Relaxed structures: P63/mmc Hf(10-11) on Fdd2 Sr3As4(110)

7 cells of Hf(10-11) on 2 of Sr3As4(110), with [10-1-2] along [001]; the film is strained by +4.5% and +4.4% in the plane and −2.8% along its normal. The learned potential PET-MAD placed the film on the substrate, for up to three pairs of terminations. DFT then relaxed up to 6 Å on each side of the interface, with the rest of the substrate held and the rest of the film rigid, and the same atoms of each slab alone.

The interface (As64Hf70Sr48), relaxed in r2SCAN+rVV10:
182
Lattice="-11.9673 0 0 -5.9836 -11.6323 0 0 0 48" pbc="T T F"
As -11.874 -2.764 7.147
As -5.891 -2.764 7.147
Sr -10.629 -5.449 8.001
Sr -4.645 -5.449 8.001
Sr -12.046 -11.538 8.123
Sr -6.062 -11.538 8.123
As -12.002 -8.371 8.71
As -6.018 -8.371 8.71
As -13.51 -6.411 8.833
As -7.526 -6.411 8.833
As -10.266 -2.373 8.934
As -4.282 -2.373 8.934
Sr -13.392 -3.239 9.843
Sr -7.408 -3.239 9.843
Sr -14.959 -8.864 10.015
Sr -8.975 -8.864 10.015
As -13.644 -11.6 10.694
As -7.66 -11.6 10.694
As -11.935 -9.78 10.844
As -5.951 -9.78 10.844
As -10.412 -4.039 10.856
As -4.428 -4.039 10.856
Sr -12.126 -6.675 11.741
Sr -6.142 -6.675 11.741
Sr -10.628 -0.928 11.813
Sr -4.644 -0.928 11.813
As -12.077 -3.652 12.653
As -6.093 -3.652 12.653
As -15.068 -7.479 12.793
As -9.085 -7.479 12.793
Sr -13.614 -10.221 13.647
Sr -7.63 -10.221 13.647
Sr -9.126 -4.446 13.696
Sr -3.142 -4.446 13.696
As -16.564 -11.101 14.617
As -10.581 -11.101 14.617
As -13.449 -7.093 14.627
As -7.465 -7.093 14.627
As -8.961 -1.341 14.572
As -2.978 -1.341 14.572
Sr -10.464 -7.942 15.582
Sr -4.48 -7.942 15.582
Sr -11.959 -2.126 15.582
Sr -5.976 -2.126 15.582
As -13.449 -8.792 16.538
As -7.465 -8.792 16.538
As -10.581 -4.783 16.548
As -4.597 -4.783 16.548
As -8.961 -2.91 16.592
As -2.978 -2.91 16.592
Sr -15.11 -11.439 17.469
Sr -9.126 -11.439 17.469
Sr -13.614 -5.663 17.518
Sr -7.63 -5.663 17.518
As -15.068 -8.406 18.371
As -9.085 -8.406 18.371
As -12.077 -0.6 18.512
As -6.093 -0.6 18.512
Sr -12.118 -9.199 19.414
Sr -6.134 -9.199 19.414
Sr -10.622 -3.342 19.365
Sr -4.638 -3.342 19.365
As -11.953 -6.095 20.291
As -5.97 -6.095 20.291
As -13.572 -4.222 20.335
As -7.589 -4.222 20.335
As -10.457 -0.213 20.345
As -4.474 -0.213 20.345
Sr -14.951 -6.879 21.301
Sr -8.968 -6.879 21.301
Sr -7.472 -1.063 21.301
Sr -1.488 -1.063 21.301
As -13.572 -9.536 22.266
As -7.589 -9.536 22.266
As -11.953 -7.664 22.31
As -5.969 -7.664 22.31
As -10.457 -1.913 22.256
As -4.474 -1.913 22.256
Sr -16.605 -10.416 23.236
Sr -10.622 -10.416 23.236
Sr -12.118 -4.559 23.187
Sr -6.134 -4.559 23.187
As -9.148 -5.239 24.117
As -12.077 -1.526 24.089
As -6.093 -1.526 24.089
As -3.286 -5.463 24.192
Sr -13.572 -8.069 24.838
Sr -2.981 -2.376 24.941
Sr -7.927 -8.035 24.951
Sr -9.001 -2.228 24.951
As -8.925 -10.792 26.079
As -10.805 -9.038 26.121
As -15.832 -9.486 26.18
As -13.783 -5.292 26.158
As -7.746 -5.028 26.201
Sr -10.708 -5.677 26.834
As -14.55 -11.407 27.128
Sr -4.84 -6.437 27.161
Sr -5.456 -0.396 27.389
Sr -5.793 -11.198 27.831
Sr -13.337 -8.652 28.31
Sr -9.141 -8.904 28.625
Sr -8.352 -2.727 28.648
Sr -2.163 -3.932 28.799
As -5.412 -3.921 29.081
As -11.491 -2.309 29.218
As -6.349 -8.515 29.381
As -11.976 -6.025 29.518
As -14.771 -11.021 29.863
As -2.891 -0.624 30.167
As -8.791 -5.754 30.427
As -14.907 -7.274 30.504
Hf -16.542 -9.29 31.081
Hf -4.739 -5.56 31.133
Hf -10.718 -4.064 31.052
Hf -4.741 -2.321 31.102
Hf -10.752 -10.679 31.245
Hf -10.696 -7.561 31.261
Hf -10.606 -0.789 31.252
Hf -7.264 -10.584 31.579
Hf -13.357 -9.205 31.717
Hf -7.239 -7.431 31.72
Hf -1.332 -2.359 31.68
Hf -7.332 -0.752 31.719
Hf -7.317 -3.956 31.761
Hf -13.278 -5.65 31.851
Hf -15.35 -7.38 33.407
Hf -9.426 -5.755 33.378
Hf -3.276 -0.698 33.414
Hf -9.231 -9.058 33.483
Hf -3.32 -3.991 33.47
Hf -9.295 -2.428 33.507
Hf -15.239 -10.726 33.564
Hf -5.978 -9.083 33.94
Hf -11.936 -10.723 34
Hf -11.994 -7.501 33.969
Hf -6.008 -5.657 33.951
Hf -11.994 -3.932 33.955
Hf -5.984 -2.354 33.969
Hf -11.994 -0.694 33.962
Hf -7.884 -10.695 35.838
Hf -13.868 -9.034 35.838
Hf -7.884 -7.372 35.838
Hf -13.868 -5.71 35.838
Hf -7.884 -4.048 35.838
Hf -1.9 -2.386 35.838
Hf -7.884 -0.725 35.838
Hf -16.6 -10.695 36.28
Hf -10.617 -9.034 36.28
Hf -4.633 -7.372 36.28
Hf -10.617 -5.71 36.28
Hf -4.633 -4.048 36.28
Hf -10.617 -2.386 36.28
Hf -4.633 -0.725 36.28
Hf -12.504 -10.697 38.177
Hf -6.52 -9.035 38.177
Hf -12.504 -7.373 38.177
Hf -6.52 -5.712 38.177
Hf -12.504 -4.05 38.177
Hf -6.52 -2.388 38.177
Hf -0.536 -0.726 38.177
Hf -9.189 -10.695 38.699
Hf -15.172 -9.034 38.699
Hf -9.189 -7.372 38.699
Hf -3.205 -5.71 38.699
Hf -9.189 -4.048 38.699
Hf -3.205 -2.387 38.699
Hf -9.189 -0.725 38.699
Hf -17.207 -10.701 40.427
Hf -11.223 -9.039 40.427
Hf -5.239 -7.378 40.427
Hf -11.223 -5.716 40.427
Hf -5.239 -4.054 40.427
Hf -11.223 -2.392 40.427
Hf -5.239 -0.731 40.427
Hf -13.859 -10.704 40.866
Hf -7.875 -9.042 40.866
Hf -13.859 -7.38 40.866
Hf -7.875 -5.718 40.866
Hf -13.859 -4.056 40.866
Hf -7.875 -2.395 40.866
Hf -1.892 -0.733 40.866

The strained slab of P63/mmc Hf(10-11) alone (Hf70), relaxed in r2SCAN+rVV10:
70
Lattice="-11.9673 0 0 -5.9836 -11.6323 0 0 0 23.04" pbc="T T F"
Hf -10.671 -10.679 6.721
Hf -4.687 -9.019 6.721
Hf -10.671 -7.356 6.722
Hf -4.687 -5.693 6.721
Hf -10.67 -4.032 6.72
Hf -4.687 -2.371 6.721
Hf -10.671 -0.709 6.722
Hf -7.316 -10.684 7.172
Hf -13.3 -9.027 7.172
Hf -7.316 -7.364 7.173
Hf -13.3 -5.698 7.173
Hf -7.316 -4.04 7.172
Hf -1.332 -2.381 7.172
Hf -7.316 -0.715 7.172
Hf -15.296 -10.681 8.928
Hf -9.312 -9.019 8.928
Hf -15.298 -7.357 8.927
Hf -9.313 -5.695 8.928
Hf -3.328 -4.034 8.928
Hf -9.312 -2.372 8.928
Hf -3.33 -0.71 8.928
Hf -11.985 -10.687 9.411
Hf -6.001 -9.025 9.411
Hf -11.986 -7.364 9.411
Hf -6.002 -5.702 9.411
Hf -11.985 -4.04 9.411
Hf -6.002 -2.378 9.411
Hf -11.986 -0.717 9.411
Hf -7.868 -10.686 11.295
Hf -13.852 -9.024 11.295
Hf -7.868 -7.363 11.295
Hf -13.852 -5.701 11.295
Hf -7.868 -4.039 11.295
Hf -1.884 -2.377 11.295
Hf -7.868 -0.716 11.295
Hf -16.584 -10.686 11.738
Hf -10.6 -9.025 11.738
Hf -4.617 -7.363 11.738
Hf -10.6 -5.701 11.738
Hf -4.617 -4.039 11.738
Hf -10.6 -2.377 11.738
Hf -4.617 -0.716 11.738
Hf -12.488 -10.688 13.634
Hf -6.504 -9.026 13.634
Hf -12.488 -7.364 13.634
Hf -6.504 -5.703 13.634
Hf -12.488 -4.041 13.634
Hf -6.504 -2.379 13.634
Hf -0.52 -0.717 13.634
Hf -9.173 -10.687 14.156
Hf -15.156 -9.025 14.156
Hf -9.173 -7.363 14.156
Hf -3.189 -5.701 14.156
Hf -9.173 -4.04 14.156
Hf -3.189 -2.378 14.156
Hf -9.173 -0.716 14.156
Hf -17.191 -10.692 15.884
Hf -11.207 -9.03 15.884
Hf -5.223 -7.369 15.884
Hf -11.207 -5.707 15.884
Hf -5.223 -4.045 15.884
Hf -11.207 -2.383 15.884
Hf -5.223 -0.722 15.884
Hf -13.843 -10.694 16.324
Hf -7.859 -9.033 16.324
Hf -13.843 -7.371 16.324
Hf -7.859 -5.709 16.324
Hf -13.843 -4.047 16.324
Hf -7.859 -2.386 16.324
Hf -1.876 -0.724 16.324
